Relaxed crystal structures

RbRuO3 (Pm-3m), relaxed in r2SCAN:
{"group": "Pm-3m", "cell": {"a": 3.934}, "sites": [["Rb", "1a", 0, 0, 0], ["Ru", "1b", 0.5, 0.5, 0.5], ["O", "3c", 0, 0.5, 0.5]]}

Rb2Co2O5 (Cccm), relaxed in r2SCAN:
{"group": "Cccm", "cell": {"a": 7.402, "b": 16.568, "c": 5.871}, "sites": [["Rb", "8l", 0.1824, 0.5901, 0], ["Co", "8l", 0.1375, 0.156, 0], ["O", "4e", 0.25, 0.25, 0], ["O", "8h", 0, 0.1481, 0.25], ["O", "8l", 0.2026, 0.419, 0]]}

RbFeO2 (P41212), relaxed in r2SCAN+U:
{"group": "P4_12_12", "cell": {"a": 5.809, "c": 8.216}, "sites": [["Fe", "4a", 0.2884, 0.2884, 0], ["Rb", "4a", 0.7267, 0.7267, 0], ["O", "8b", 0.244, 0.0912, 0.1763]]}

RbFeO2 (P212121), relaxed in r2SCAN:
{"group": "P2_12_12_1", "cell": {"a": 5.795, "b": 5.733, "c": 8.119}, "sites": [["Rb", "4a", 0.026, 0.1837, 0.1163], ["Fe", "4a", 0.0245, 0.704, 0.875], ["O", "4a", 0.0583, 0.4036, 0.7945], ["O", "4a", 0.1903, 0.1995, 0.4558]]}
